Relaxed structures: Fm-3m Pt(111) on P6/mmm ZrB2(0001)

9 cells of Pt(111) on 7 of ZrB2(0001), with [1-10] along [5-4-10]; the film is strained by +0.3% and +0.3% in the plane and −0.2% along its normal. The learned potential PET-MAD placed the film on the substrate, for up to three pairs of terminations. DFT then relaxed up to 6 Å on each side of the interface, with the rest of the substrate held and the rest of the film rigid, and the same atoms of each slab alone.

The interface (B56Pt54Zr28), relaxed in r2SCAN+rVV10:
138
Lattice="-1.5823 8.2218 0 -6.3291 -5.4812 0 0 0 40.32" pbc="T T F"
B -6.327 -3.656 7.188
B -6.33 -1.83 7.188
B -3.165 -1.83 7.188
B -4.745 -0.916 7.188
B -1.58 -0.916 7.188
B -4.747 0.911 7.188
B -1.583 0.911 7.188
B -6.327 1.825 7.188
B -3.162 1.825 7.188
B -6.33 3.652 7.188
B -3.165 3.652 7.188
B -4.745 4.565 7.188
B -1.58 4.566 7.188
B -1.583 6.392 7.188
Zr -4.747 -2.743 8.822
Zr -6.33 -0.002 8.822
Zr -3.165 -0.002 8.822
Zr -4.747 2.739 8.822
Zr -1.583 2.739 8.822
Zr -3.165 5.479 8.822
Zr -1.583 8.22 8.822
B -6.329 -3.655 10.61
B -6.329 -1.828 10.61
B -3.165 -1.828 10.61
B -4.747 -0.915 10.61
B -1.582 -0.915 10.61
B -4.747 0.913 10.61
B -1.582 0.913 10.61
B -6.329 1.826 10.61
B -3.165 1.826 10.61
B -6.329 3.653 10.61
B -3.165 3.653 10.61
B -4.747 4.566 10.61
B -1.582 4.566 10.61
B -1.582 6.394 10.61
Zr -4.747 -2.741 12.374
Zr -6.329 0 12.374
Zr -3.165 0 12.374
Zr 0 0 12.374
Zr -4.747 2.741 12.374
Zr -1.582 2.741 12.374
Zr -3.165 5.481 12.374
B -6.329 -3.654 14.148
B -6.329 -1.827 14.148
B -3.165 -1.827 14.148
B -4.747 -0.914 14.148
B -1.582 -0.913 14.148
B -4.747 0.913 14.148
B -1.582 0.913 14.148
B -6.329 1.827 14.148
B -3.165 1.827 14.148
B -6.329 3.654 14.148
B -3.165 3.654 14.148
B -4.747 4.568 14.148
B -1.582 4.568 14.148
B -1.582 6.395 14.148
Zr -4.746 -2.742 15.918
Zr -6.331 0.001 15.918
Zr -3.164 -0.002 15.918
Zr -0.001 -0.002 15.917
Zr -4.746 2.742 15.917
Zr -1.583 2.743 15.918
Zr -3.165 5.481 15.922
B -6.329 -3.655 17.677
B -6.326 -1.821 17.696
B -3.165 -1.83 17.698
B -4.75 -0.919 17.697
B -1.586 -0.917 17.698
B -4.748 0.914 17.678
B -1.589 0.915 17.694
B -6.331 1.831 17.694
B -3.16 1.825 17.694
B -6.327 3.649 17.694
B -3.162 3.658 17.699
B -4.744 4.565 17.698
B -1.582 4.572 17.699
B -1.586 6.396 17.698
Zr -4.756 -2.778 19.419
Zr -6.319 0.036 19.425
Zr -3.199 -0.008 19.42
Zr -0.027 0.025 19.418
Zr -4.722 2.713 19.421
Zr -1.548 2.751 19.415
Zr -3.168 5.482 19.447
Pt -6.343 -3.654 21.654
Pt -4.723 0.911 21.682
Pt -5.349 3.774 21.749
Pt -4.144 -1.729 21.763
Pt -6.91 -1.026 21.764
Pt -1.966 -0.01 21.753
Pt -7.306 1.721 21.759
Pt -2.758 2.754 21.756
Pt -3.154 5.476 22.024
Pt -5.779 -2.148 24.084
Pt -3.662 -0.28 24.125
Pt -6.298 0.566 24.12
Pt -1.588 1.531 24.078
Pt -4.259 2.431 24.114
Pt -6.867 3.338 24.081
Pt -2.095 4.221 24.173
Pt -4.77 5.18 24.172
Pt -2.593 7.018 24.167
Pt -4.738 -3.34 26.39
Pt -2.617 -1.501 26.407
Pt -5.249 -0.603 26.396
Pt -0.514 0.332 26.388
Pt -3.151 1.245 26.395
Pt -5.802 2.142 26.392
Pt -1.031 3.052 26.39
Pt -3.686 3.966 26.413
Pt -1.561 5.792 26.41
Pt -6.295 -3.584 28.637
Pt -4.185 -1.757 28.637
Pt -6.823 -0.844 28.637
Pt -2.076 0.07 28.637
Pt -4.713 0.983 28.637
Pt -7.35 1.897 28.637
Pt -2.603 2.81 28.637
Pt -5.24 3.724 28.637
Pt -3.131 5.551 28.637
Pt -5.766 -2.06 30.879
Pt -3.656 -0.233 30.879
Pt -6.293 0.68 30.879
Pt -1.546 1.594 30.879
Pt -4.183 2.508 30.879
Pt -6.821 3.421 30.879
Pt -2.074 4.335 30.879
Pt -4.711 5.248 30.879
Pt -2.601 7.075 30.879
Pt -4.708 -3.274 33.161
Pt -2.599 -1.447 33.161
Pt -5.236 -0.534 33.161
Pt -0.489 0.38 33.161
Pt -3.126 1.293 33.161
Pt -5.763 2.207 33.161
Pt -1.016 3.121 33.161
Pt -3.654 4.034 33.161
Pt -1.544 5.861 33.161

The strained slab of Fm-3m Pt(111) alone (Pt54), relaxed in r2SCAN+rVV10:
54
Lattice="-1.5823 8.2218 0 -6.3291 -5.4812 0 0 0 25.6" pbc="T T F"
Pt -6.366 -3.806 7.171
Pt -4.256 -1.979 7.171
Pt -6.894 -1.065 7.171
Pt -2.147 -0.152 7.171
Pt -4.784 0.762 7.171
Pt -7.421 1.675 7.171
Pt -2.674 2.589 7.171
Pt -5.311 3.502 7.171
Pt -3.202 5.329 7.171
Pt -5.824 -2.24 9.452
Pt -3.714 -0.413 9.452
Pt -6.351 0.501 9.452
Pt -1.604 1.415 9.452
Pt -4.242 2.328 9.452
Pt -6.879 3.242 9.452
Pt -2.132 4.155 9.452
Pt -4.769 5.069 9.452
Pt -2.659 6.896 9.452
Pt -4.753 -3.412 11.684
Pt -2.644 -1.585 11.684
Pt -5.281 -0.672 11.684
Pt -0.534 0.242 11.684
Pt -3.171 1.155 11.684
Pt -5.808 2.069 11.684
Pt -1.062 2.982 11.684
Pt -3.699 3.896 11.684
Pt -1.589 5.723 11.684
Pt -6.312 -3.65 13.919
Pt -4.203 -1.823 13.919
Pt -6.84 -0.909 13.919
Pt -2.093 0.004 13.919
Pt -4.73 0.918 13.919
Pt -7.367 1.831 13.919
Pt -2.62 2.745 13.919
Pt -5.258 3.658 13.919
Pt -3.148 5.486 13.919
Pt -5.783 -2.126 16.162
Pt -3.673 -0.299 16.162
Pt -6.31 0.615 16.162
Pt -1.563 1.529 16.162
Pt -4.201 2.442 16.162
Pt -6.838 3.356 16.162
Pt -2.091 4.269 16.162
Pt -4.728 5.183 16.162
Pt -2.618 7.01 16.162
Pt -4.726 -3.34 18.443
Pt -2.616 -1.513 18.443
Pt -5.253 -0.599 18.443
Pt -0.506 0.314 18.443
Pt -3.143 1.228 18.443
Pt -5.78 2.141 18.443
Pt -1.034 3.055 18.443
Pt -3.671 3.969 18.443
Pt -1.561 5.796 18.443
